Relaxed structures: Pm-3m TaIr3(110) on P-4m2 AlGaAs2(100) [zincblende (110)]

1 cell of TaIr3(110) on 1 of AlGaAs2(100), with [001] along [010]; the film is strained by +3.2% and +2.8% in the plane and −1.1% along its normal. The learned potential PET-MAD placed the film on the substrate, for up to three pairs of terminations. DFT then relaxed up to 6 Å on each side of the interface, with the rest of the substrate held and the rest of the film rigid, and the same atoms of each slab alone.

The interface (6 Al, 12 As, 6 Ga, 15 Ir and 5 Ta atoms), relaxed in r2SCAN+rVV10:
44
Lattice="3.9959 0 0 0 5.6719 0 0 0 50.4" pbc="T T F"
As 1.995 4.082 7.189
Ga 3.993 5.254 7.881
Al 1.998 2.846 9.32
As 3.994 1.431 9.438
As 2.001 4.216 11.393
Ga 0.004 5.653 11.436
As 0 1.421 13.414
Al 1.998 2.836 13.414
Ga 0 0 15.412
As 1.998 4.251 15.412
As 0 1.421 17.41
Al 1.998 2.836 17.41
Ga 0 0 19.408
As 1.998 4.251 19.408
As 0 1.421 21.406
Al 1.998 2.836 21.406
Ga 0 0 23.404
As 1.998 4.251 23.404
As 3.995 1.459 25.35
Al 1.997 2.859 25.444
Ga 3.995 5.596 27.203
As 1.996 4.201 27.509
As 3.993 1.063 29.396
Al 1.993 3.878 30.052
Ir 3.99 2.541 31.167
Ir 3.99 5.276 31.19
Ta 1.992 1.064 32.527
Ir 1.992 3.912 32.599
Ir 3.99 2.455 33.876
Ir 3.99 5.358 33.89
Ir 1.992 1.071 35.228
Ta 1.992 3.905 35.229
Ir 3.99 2.489 36.591
Ir 3.99 5.326 36.586
Ta 1.992 1.071 37.947
Ir 1.992 3.908 37.947
Ir 3.99 2.496 39.32
Ir 3.99 5.317 39.322
Ir 1.991 1.071 40.658
Ta 1.989 3.908 40.67
Ir 3.989 2.458 42.125
Ir 3.989 5.349 42.123
Ta 1.992 1.073 43.183
Ir 1.99 3.9 43.227

The strained slab of Pm-3m TaIr3(110) alone (15 Ir and 5 Ta atoms), relaxed in r2SCAN+rVV10:
20
Lattice="3.9959 0 0 0 5.6719 0 0 0 25.6" pbc="T T F"
Ir 3.987 2.444 6.848
Ir 3.987 5.396 6.848
Ta 1.988 1.085 8.017
Ir 1.99 3.92 8.092
Ir 3.988 2.513 9.449
Ir 3.988 5.326 9.448
Ir 1.989 1.083 10.791
Ta 1.989 3.919 10.766
Ir 3.987 2.5 12.134
Ir 3.987 5.337 12.13
Ta 1.989 1.082 13.491
Ir 1.989 3.919 13.49
Ir 3.988 2.507 14.863
Ir 3.988 5.328 14.865
Ir 1.989 1.082 16.201
Ta 1.986 3.919 16.213
Ir 3.987 2.469 17.668
Ir 3.986 5.36 17.666
Ta 1.989 1.084 18.726
Ir 1.987 3.911 18.77

The interface (6 Al, 12 As, 6 Ga, 15 Ir and 5 Ta atoms), relaxed in r2SCAN+rVV10:
44
Lattice="3.9959 0 0 0 5.6719 0 0 0 50.4" pbc="T T F"
As 3.987 1.241 7.181
Al 1.989 2.427 7.838
Ga 0 0.022 9.328
As 1.997 4.26 9.42
As 3.993 1.405 11.395
Al 1.996 2.828 11.42
Ga 0 0 13.405
As 1.998 4.251 13.405
As 0 1.421 15.403
Al 1.998 2.836 15.403
Ga 0 0 17.401
As 1.998 4.251 17.401
As 0 1.421 19.399
Al 1.998 2.836 19.399
Ga 0 0 21.397
As 1.998 4.251 21.397
As 0 1.421 23.395
Al 1.998 2.836 23.395
Ga 0.001 0.011 25.423
As 1.999 4.281 25.354
Al 1.999 2.757 27.229
As 0.001 1.37 27.478
As 1.999 3.928 29.396
Ga 3.995 1.004 30.011
Ir 1.997 2.464 31.204
Ir 1.997 5.389 31.19
Ta 3.995 3.909 32.537
Ir 3.995 1.094 32.617
Ir 1.997 2.536 33.903
Ir 1.997 5.306 33.891
Ta 3.995 1.081 35.234
Ir 3.995 3.922 35.24
Ir 1.997 2.504 36.599
Ir 1.997 5.339 36.603
Ir 3.994 1.086 37.959
Ta 3.995 3.92 37.959
Ir 1.997 2.495 39.334
Ir 1.998 5.346 39.332
Ta 3.992 1.086 40.682
Ir 3.994 3.921 40.67
Ir 1.996 2.527 42.135
Ir 1.996 5.308 42.137
Ir 3.993 1.078 43.239
Ta 3.995 3.923 43.195

The interface (6 Al, 12 As, 6 Ga, 15 Ir and 5 Ta atoms), relaxed in r2SCAN+rVV10:
44
Lattice="3.9959 0 0 0 5.6719 0 0 0 50.4" pbc="T T F"
As 1.995 4.082 7.19
Ga 3.993 5.254 7.882
Al 1.998 2.846 9.322
As 3.994 1.431 9.439
As 2.001 4.216 11.394
Ga 0.004 5.653 11.437
As 0 1.421 13.415
Al 1.998 2.836 13.415
Ga 0 0 15.413
As 1.998 4.251 15.413
As 0 1.421 17.411
Al 1.998 2.836 17.411
Ga 0 0 19.409
As 1.998 4.251 19.409
As 0 1.421 21.407
Al 1.998 2.836 21.407
Ga 0 0 23.405
As 1.998 4.251 23.405
As 3.977 1.447 25.36
Al 1.981 2.848 25.431
Ga 3.922 5.658 27.287
As 1.956 4.239 27.459
As 0.668 1.178 29.291
Al 1.97 3.293 29.779
Ir 3.93 2.755 31.159
Ta 3.968 5.48 31.298
Ir 1.946 1.287 32.485
Ir 1.938 4.132 32.456
Ta 3.937 2.683 33.867
Ir 3.935 5.539 33.894
Ir 1.938 1.266 35.206
Ir 1.932 4.101 35.209
Ir 3.935 2.686 36.573
Ta 3.935 5.52 36.573
Ir 1.937 1.268 37.929
Ir 1.937 4.103 37.934
Ta 3.934 2.688 39.317
Ir 3.936 5.523 39.3
Ir 1.938 1.273 40.637
Ir 1.936 4.098 40.636
Ir 3.937 2.687 41.987
Ta 3.936 5.527 42.095
Ir 1.937 1.216 43.237
Ir 1.94 4.163 43.234

The strained slab of Pm-3m TaIr3(110) alone (15 Ir and 5 Ta atoms), relaxed in r2SCAN+rVV10:
20
Lattice="3.9959 0 0 0 5.6719 0 0 0 25.6" pbc="T T F"
Ir 3.907 2.686 6.864
Ta 3.908 5.524 6.892
Ir 1.909 1.244 7.93
Ir 1.909 4.127 7.931
Ta 3.908 2.687 9.416
Ir 3.908 5.521 9.394
Ir 1.91 1.27 10.736
Ir 1.91 4.103 10.737
Ir 3.908 2.687 12.108
Ta 3.908 5.521 12.108
Ir 1.91 1.269 13.464
Ir 1.91 4.104 13.469
Ir 3.909 5.524 14.835
Ta 3.907 2.689 14.852
Ir 1.911 1.274 16.172
Ir 1.909 4.099 16.172
Ir 3.91 2.689 17.522
Ta 3.909 5.528 17.63
Ir 1.91 1.217 18.773
Ir 1.913 4.164 18.769
